Relaxed surfaces of FeCo3 (Fm-3m)

Miller indices refer to the conventional cell with roughly a = 5.6 Å. A slab's termination, or an adsorbate's site, needn't be the most stable one. Unless it was free, the lattice is the bulk crystal's, which may come from another functional.

A (110) slab (12 Co and 4 Fe atoms, net moment 32.7 μB), relaxed in RPBE:
16
Lattice="4.037 0 0 0 5.7092 0 0 0 20.1955" pbc="T T F"
Fe 0 0 7.036
Co 0 2.855 7.079
Co 2.019 1.461 7.165
Co 2.019 4.248 7.165
Co 2.019 0 9.064
Co 0 1.427 9.061
Fe 2.019 2.855 9.11
Co 0 4.282 9.061
Fe 0 0 11.086
Co 2.019 1.428 11.134
Co 0 2.855 11.132
Co 2.019 4.282 11.134
Co 0 1.394 13.031
Co 0 4.315 13.031
Co 2.019 0 13.116
Fe 2.019 2.855 13.16

A (110) slab with H added as an adsorbate (24 Co, 8 Fe and 1 H atoms, net moment 65.9 μB), relaxed in RPBE with the first 16 atoms held:
33
Lattice="4.037 5.7092 0 -4.037 5.7092 0 0 0 20.1955" pbc="T T F"
Fe 0 0 5.786
Co 0 2.855 5.829
Fe 0 5.709 5.786
Co 0 8.564 5.829
Co -2.019 4.248 5.915
Co 2.019 4.248 5.915
Co -2.019 7.17 5.915
Co 2.019 7.17 5.915
Co 0 1.427 7.811
Co 0 4.282 7.811
Co -2.019 5.709 7.814
Co 2.019 5.709 7.814
Co 0 7.136 7.811
Co 0 9.992 7.811
Fe -2.019 2.855 7.86
Fe 2.019 2.855 7.86
Fe 0 5.707 9.837
Fe 4.033 5.711 9.84
Co 0 2.854 9.881
Co -2.02 4.281 9.863
Co 2.029 4.279 9.896
Co -2.019 7.129 9.891
Co 2.02 7.145 9.889
Co -0.005 8.559 9.881
Co -0.01 1.408 11.785
Co 0.027 4.309 11.784
Co -0.003 7.089 11.783
Co -0.014 10.018 11.819
Fe -2.024 2.87 11.916
Co -2.013 5.707 11.894
Co 2.019 5.717 11.867
Fe -2.018 8.551 11.915
H -2.665 4.345 12.859

A (110) slab with H added as an adsorbate (24 Co, 8 Fe and 1 H atoms, net moment 65.9 μB), relaxed in RPBE with the first 16 atoms held:
33
Lattice="4.037 5.7092 0 -4.037 5.7092 0 0 0 20.1955" pbc="T T F"
Fe 0 0 5.786
Co 0 2.855 5.829
Fe 0 5.709 5.786
Co 0 8.564 5.829
Co -2.019 4.248 5.915
Co 2.019 4.248 5.915
Co -2.019 7.17 5.915
Co 2.019 7.17 5.915
Co 0 1.427 7.811
Co 0 4.282 7.811
Co -2.019 5.709 7.814
Co 2.019 5.709 7.814
Co 0 7.136 7.811
Co 0 9.992 7.811
Fe -2.019 2.855 7.86
Fe 2.019 2.855 7.86
Fe 0 0.004 9.841
Co 0 2.855 9.84
Fe 0 5.705 9.841
Co -2.019 4.278 9.893
Co 2.019 4.278 9.893
Co -2.018 7.14 9.893
Co 2.018 7.14 9.893
Co 0 8.564 9.89
Co 0 1.403 11.811
Co 0 4.306 11.811
Co 0 7.103 11.792
Co 0 10.024 11.792
Fe -2.016 2.855 11.945
Fe 2.016 2.855 11.945
Co -2.019 5.709 11.864
Co 2.019 5.709 11.864
H 0 2.855 12.779

A (110) slab with CH3 added as an adsorbate (1 C, 24 Co, 8 Fe and 3 H atoms, net moment 65.8 μB), relaxed in RPBE with the first 16 atoms held:
36
Lattice="4.037 5.7092 0 -4.037 5.7092 0 0 0 20.1955" pbc="T T F"
Fe 0 0 5.786
Co 0 2.855 5.829
Fe 0 5.709 5.786
Co 0 8.564 5.829
Co -2.019 4.248 5.915
Co 2.019 4.248 5.915
Co -2.019 7.17 5.915
Co 2.019 7.17 5.915
Co 0 1.427 7.811
Co 0 4.282 7.811
Co -2.019 5.709 7.814
Co 2.019 5.709 7.814
Co 0 7.136 7.811
Co 0 9.992 7.811
Fe -2.019 2.855 7.86
Fe 2.019 2.855 7.86
Fe -0.002 5.711 9.825
Co -0.005 2.85 9.865
Co -2.02 4.287 9.876
Co 2.034 4.277 9.887
Co -2.014 7.122 9.885
Co 2.022 7.146 9.881
Co 0.001 8.571 9.895
Fe 0.005 11.408 9.858
Co -0.018 1.43 11.773
Co 0.057 4.303 11.75
Co -0.008 7.071 11.775
Fe -2.034 2.888 11.928
Co -2.014 5.691 11.921
Co 2.02 5.727 11.851
Fe -2.022 8.539 11.893
Co -0.023 10.004 11.861
C -2.744 4.338 13.559
H -2.178 5.243 13.903
H -2.2 3.474 14.006
H 0.316 10.092 14.077

A (110) slab with CH3 added as an adsorbate (1 C, 24 Co, 8 Fe and 3 H atoms, net moment 65.7 μB), relaxed in RPBE with the first 16 atoms held:
36
Lattice="4.037 5.7092 0 -4.037 5.7092 0 0 0 20.1955" pbc="T T F"
Fe 0 0 5.786
Co 0 2.855 5.829
Fe 0 5.709 5.786
Co 0 8.564 5.829
Co -2.019 4.248 5.915
Co 2.019 4.248 5.915
Co -2.019 7.17 5.915
Co 2.019 7.17 5.915
Co 0 1.427 7.811
Co 0 4.282 7.811
Co -2.019 5.709 7.814
Co 2.019 5.709 7.814
Co 0 7.136 7.811
Co 0 9.992 7.811
Fe -2.019 2.855 7.86
Fe 2.019 2.855 7.86
Fe -4.03 5.709 9.836
Fe -0.005 5.709 9.839
Co 0.005 2.864 9.894
Co -2.013 4.294 9.889
Co 2.007 4.281 9.868
Co -2.013 7.125 9.889
Co 2.007 7.137 9.868
Co 0.005 8.554 9.894
Co 0.015 1.405 11.786
Co 0.008 4.348 11.841
Co 2.099 5.709 11.827
Co 0.007 7.07 11.841
Co 0.015 10.014 11.786
Fe 2.015 2.885 11.863
Co -2.041 5.709 11.929
Fe 2.015 8.533 11.863
C -0.671 5.71 13.528
H -0.105 4.822 13.896
H -0.104 6.598 13.896
H -1.638 5.71 14.076

A (110) slab (24 Co and 8 Fe atoms, net moment 66.1 μB), relaxed in RPBE with the first 16 atoms held:
32
Lattice="4.037 5.7092 0 -4.037 5.7092 0 0 0 20.1955" pbc="T T F"
Fe 0 0 5.786
Co 0 2.855 5.829
Fe 0 5.709 5.786
Co 0 8.564 5.829
Co -2.019 4.248 5.915
Co 2.019 4.248 5.915
Co -2.019 7.17 5.915
Co 2.019 7.17 5.915
Co 0 1.427 7.811
Co 0 4.282 7.811
Co -2.019 5.709 7.814
Co 2.019 5.709 7.814
Co 0 7.136 7.811
Co 0 9.992 7.811
Fe -2.019 2.855 7.86
Fe 2.019 2.855 7.86
Fe 0 -0.001 9.84
Fe 0 5.709 9.838
Co -0.002 2.853 9.882
Co -2.019 4.28 9.887
Co 2.018 4.279 9.886
Co -2.018 7.137 9.886
Co 2.019 7.138 9.886
Co 0 8.565 9.885
Co 0 1.394 11.786
Co 0.001 4.314 11.785
Co 0 7.103 11.786
Co -0.002 10.023 11.788
Fe -2.018 2.855 11.919
Co -2.019 5.707 11.872
Co 2.019 5.71 11.87
Fe -2.018 8.562 11.92
